Relaxed structures: Pm-3m NdZn(111) on P-3m1 CaMg2As2(0001)

3 cells of NdZn(111) on 4 of CaMg2As2(0001), with [11-2] along [11-20]; the film is strained by −3.1% and −3.1% in the plane and +3.3% along its normal. The learned potential PET-MAD placed the film on the substrate, for up to three pairs of terminations. DFT then relaxed up to 6 Å on each side of the interface, with the rest of the substrate held and the rest of the film rigid, and the same atoms of each slab alone.

The interface (24 As, 12 Ca, 24 Mg, 18 Nd and 18 Zn atoms), relaxed in r2SCAN+rVV10:
96
Lattice="8.6709 0 0 -4.3354 7.5092 0 0 0 46.08" pbc="T T F"
Mg 2.165 1.256 6.563
Mg 6.5 1.256 6.563
Mg -0.003 5.011 6.563
Mg 4.333 5.011 6.563
As -0.002 2.506 7.182
As 4.334 2.506 7.182
As -2.17 6.261 7.182
As 2.166 6.261 7.182
Ca 0.004 0.004 9.017
Ca 4.339 0.004 9.017
Ca -2.164 3.759 9.017
Ca 2.171 3.759 9.017
As 2.168 1.251 10.764
As 6.503 1.251 10.764
As 0 5.006 10.764
As 4.336 5.006 10.764
Mg 0 2.503 11.583
Mg 4.335 2.503 11.583
Mg -2.168 6.258 11.583
Mg 2.168 6.258 11.583
Mg 2.168 1.252 13.485
Mg 6.503 1.252 13.485
Mg 0 5.006 13.485
Mg 4.335 5.006 13.485
As 0 2.503 14.303
As 4.335 2.503 14.303
As -2.168 6.258 14.303
As 2.168 6.258 14.303
Ca 0 0 16.083
Ca 4.335 0 16.083
Ca -2.168 3.755 16.083
Ca 2.168 3.755 16.083
As 2.168 1.252 17.863
As 6.503 1.252 17.863
As 0 5.006 17.863
As 4.335 5.006 17.863
Mg 0 2.503 18.682
Mg 4.335 2.503 18.682
Mg -2.168 6.258 18.682
Mg 2.168 6.258 18.682
Mg 2.168 1.252 20.584
Mg 6.503 1.252 20.584
Mg 0 5.006 20.584
Mg 4.335 5.006 20.584
As 0.001 2.496 21.43
As 4.335 2.501 21.379
As -2.169 6.262 21.413
As 2.166 6.261 21.402
Ca 2.237 3.749 23.138
Ca 6.447 3.726 23.123
Ca 4.365 0.108 23.212
Ca 4.307 7.451 23.214
As 0.005 5.157 24.792
As 4.362 4.705 24.99
As 2.146 1.189 25.063
As 6.544 1.175 25.165
Mg -0.003 2.636 25.384
Mg -2.298 6.16 25.698
Mg 2.44 6.078 25.925
Mg 2.643 3.029 27.02
Nd 4.404 0.068 27.22
Nd 5.958 3.411 27.286
Zn 0.367 4.604 27.325
Nd 0.254 0.597 27.742
Zn -1.986 5.978 28.875
Zn 6.355 1.105 29.306
Nd 3.052 5.566 29.42
Nd -0.186 3.537 29.915
Nd 3.24 1.577 30.024
Zn 5.441 3.66 30.466
Zn 0.447 6.56 30.678
Zn 0.245 0.628 30.785
Nd -2.293 6.127 31.985
Nd 6.418 1.196 32.186
Nd 2.156 3.743 32.298
Zn 3.555 1.203 32.996
Zn -0.78 3.706 32.996
Zn 3.555 6.209 32.996
Nd 0.665 1.203 34.085
Nd 5 3.706 34.085
Nd 0.665 6.209 34.085
Zn 6.452 1.2 35.34
Zn 2.116 3.704 35.34
Zn -2.219 6.207 35.34
Nd 3.56 1.194 36.307
Nd -0.775 3.697 36.307
Nd 3.561 6.2 36.307
Zn 0.667 1.185 37.686
Zn 5.002 3.688 37.686
Zn 0.667 6.191 37.686
Nd 6.448 1.182 38.88
Nd 2.113 3.685 38.88
Nd -2.223 6.188 38.88
Zn 3.557 1.182 39.249
Zn -0.779 3.685 39.249
Zn 3.557 6.188 39.249

The strained slab of Pm-3m NdZn(111) alone (18 Nd and 18 Zn atoms), relaxed in r2SCAN+rVV10:
36
Lattice="8.6709 0 0 -4.3354 7.5092 0 0 0 25.6" pbc="T T F"
Nd 0.481 1.321 7.18
Nd 4.816 3.845 7.177
Nd 0.47 6.332 7.175
Zn 6.271 1.357 8.229
Zn 1.939 3.862 8.238
Zn -2.395 6.361 8.257
Nd 3.362 1.317 9.347
Nd -0.979 3.807 9.348
Nd 3.351 6.322 9.346
Zn 0.469 1.304 10.278
Zn 4.797 3.817 10.276
Zn 0.458 6.309 10.274
Nd 6.249 1.317 11.518
Nd 1.912 3.819 11.521
Nd -2.422 6.323 11.524
Zn 3.36 1.32 12.428
Zn -0.975 3.823 12.428
Zn 3.36 6.326 12.428
Nd 0.47 1.32 13.517
Nd 4.805 3.823 13.517
Nd 0.47 6.326 13.517
Zn 6.257 1.318 14.772
Zn 1.922 3.821 14.772
Zn -2.414 6.324 14.772
Nd 3.366 1.311 15.739
Nd -0.97 3.814 15.739
Nd 3.366 6.317 15.739
Zn 0.472 1.302 17.118
Zn 4.807 3.805 17.118
Zn 0.472 6.308 17.118
Nd 6.253 1.299 18.312
Nd 1.918 3.803 18.312
Nd -2.417 6.306 18.312
Zn 3.362 1.3 18.681
Zn -0.974 3.803 18.681
Zn 3.362 6.306 18.681

The interface (24 As, 12 Ca, 24 Mg, 18 Nd and 18 Zn atoms), relaxed in r2SCAN+rVV10:
96
Lattice="8.6709 0 0 -4.3354 7.5092 0 0 0 48" pbc="T T F"
Mg 2.165 1.256 7.42
Mg 6.5 1.256 7.42
Mg -0.003 5.011 7.42
Mg 4.333 5.011 7.42
As -0.002 2.506 8.039
As 4.334 2.506 8.039
As -2.17 6.261 8.039
As 2.166 6.261 8.039
Ca 0.004 0.004 9.873
Ca 4.339 0.004 9.873
Ca -2.164 3.759 9.873
Ca 2.171 3.759 9.873
As 2.168 1.251 11.621
As 6.503 1.251 11.621
As 0 5.006 11.621
As 4.336 5.006 11.621
Mg 0 2.503 12.439
Mg 4.335 2.503 12.439
Mg -2.168 6.258 12.439
Mg 2.168 6.258 12.439
Mg 2.168 1.252 14.341
Mg 6.503 1.252 14.341
Mg 0 5.006 14.341
Mg 4.335 5.006 14.341
As 0 2.503 15.16
As 4.335 2.503 15.16
As -2.168 6.258 15.16
As 2.168 6.258 15.16
Ca 0 0 16.94
Ca 4.335 0 16.94
Ca -2.168 3.755 16.94
Ca 2.168 3.755 16.94
As 2.168 1.252 18.72
As 6.503 1.252 18.72
As 0 5.006 18.72
As 4.335 5.006 18.72
Mg 0 2.503 19.539
Mg 4.335 2.503 19.539
Mg -2.168 6.258 19.539
Mg 2.168 6.258 19.539
Mg 2.168 1.252 21.441
Mg 6.503 1.252 21.441
Mg 0 5.006 21.441
Mg 4.335 5.006 21.441
As 0.001 2.496 22.248
As 4.328 2.505 22.284
As -2.179 6.257 22.266
As 2.169 6.257 22.262
Ca 6.508 3.708 24.018
Ca 0 7.499 23.983
Ca 8.648 0.003 24.063
Ca 2.131 3.762 24.058
As -0.128 4.998 25.656
As 6.654 1.188 25.89
As 2.078 1.343 25.918
As 4.252 5.012 26.067
Mg -2.15 6.31 26.44
Mg 4.446 2.36 26.505
Mg 1.93 6.16 26.572
Mg -0.003 2.769 26.917
Zn 2.891 0.63 28.49
Nd 4.256 7.489 28.465
Zn 6.144 2.038 28.606
Nd 3.229 3.705 29.032
Zn 1.39 6.893 29.02
Nd -1.126 5.096 29.261
Zn 0.554 2.64 29.927
Zn 4.556 0.862 30.434
Zn 4.897 5.36 30.731
Nd 1.901 0.441 31.52
Nd 6.548 2.7 31.473
Nd 1.818 5.423 31.515
Zn 3.574 2.914 32.166
Zn -1.073 5.352 32.601
Zn 7.783 0.254 32.695
Nd 4.84 0.327 33.639
Nd 0.504 2.829 33.639
Nd 4.84 5.333 33.639
Zn 1.95 0.327 34.728
Zn 6.285 2.829 34.728
Zn 1.949 5.333 34.728
Nd 7.733 0.321 35.841
Nd 3.397 2.824 35.841
Nd -0.938 5.327 35.841
Zn 4.845 0.321 37.104
Zn 0.509 2.824 37.104
Zn 4.845 5.327 37.104
Nd 1.95 0.312 38.104
Nd 6.286 2.815 38.104
Nd 1.95 5.318 38.104
Zn 7.736 0.307 39.228
Zn 3.401 2.81 39.228
Zn -0.935 5.313 39.228
Nd 4.845 0.3 40.314
Nd 0.51 2.803 40.314
Nd 4.845 5.306 40.314

The strained slab of Pm-3m NdZn(111) alone (18 Nd and 18 Zn atoms), relaxed in r2SCAN+rVV10:
36
Lattice="8.6709 0 0 -4.3354 7.5092 0 0 0 25.6" pbc="T T F"
Zn 2.397 0.294 6.976
Zn 5.836 2.267 6.971
Zn 1.518 5.811 6.978
Nd 8.045 0.281 7.603
Nd 3.014 3.185 7.604
Nd -1.326 4.874 7.581
Zn 4.689 0.276 8.161
Zn 0.354 2.764 9.031
Zn 4.675 5.276 9.026
Nd 2.026 0.255 9.847
Nd 1.666 5.47 9.849
Nd 6.032 2.603 9.855
Zn 7.758 0.253 10.855
Zn 3.133 2.922 10.856
Zn -1.189 5.113 10.899
Nd 4.68 0.259 12.044
Nd 0.345 2.762 12.044
Nd 4.68 5.265 12.044
Zn 1.79 0.259 13.133
Zn 6.125 2.762 13.133
Zn 1.79 5.265 13.133
Nd 7.573 0.253 14.247
Nd 3.237 2.756 14.247
Nd -1.098 5.259 14.247
Zn 4.685 0.253 15.509
Zn 0.349 2.756 15.509
Zn 4.685 5.26 15.509
Nd 1.79 0.244 16.51
Nd 6.126 2.748 16.51
Nd 1.791 5.251 16.51
Zn 7.576 0.239 17.633
Zn 3.241 2.742 17.633
Zn -1.095 5.245 17.633
Nd 4.685 0.232 18.72
Nd 0.35 2.736 18.72
Nd 4.685 5.239 18.72
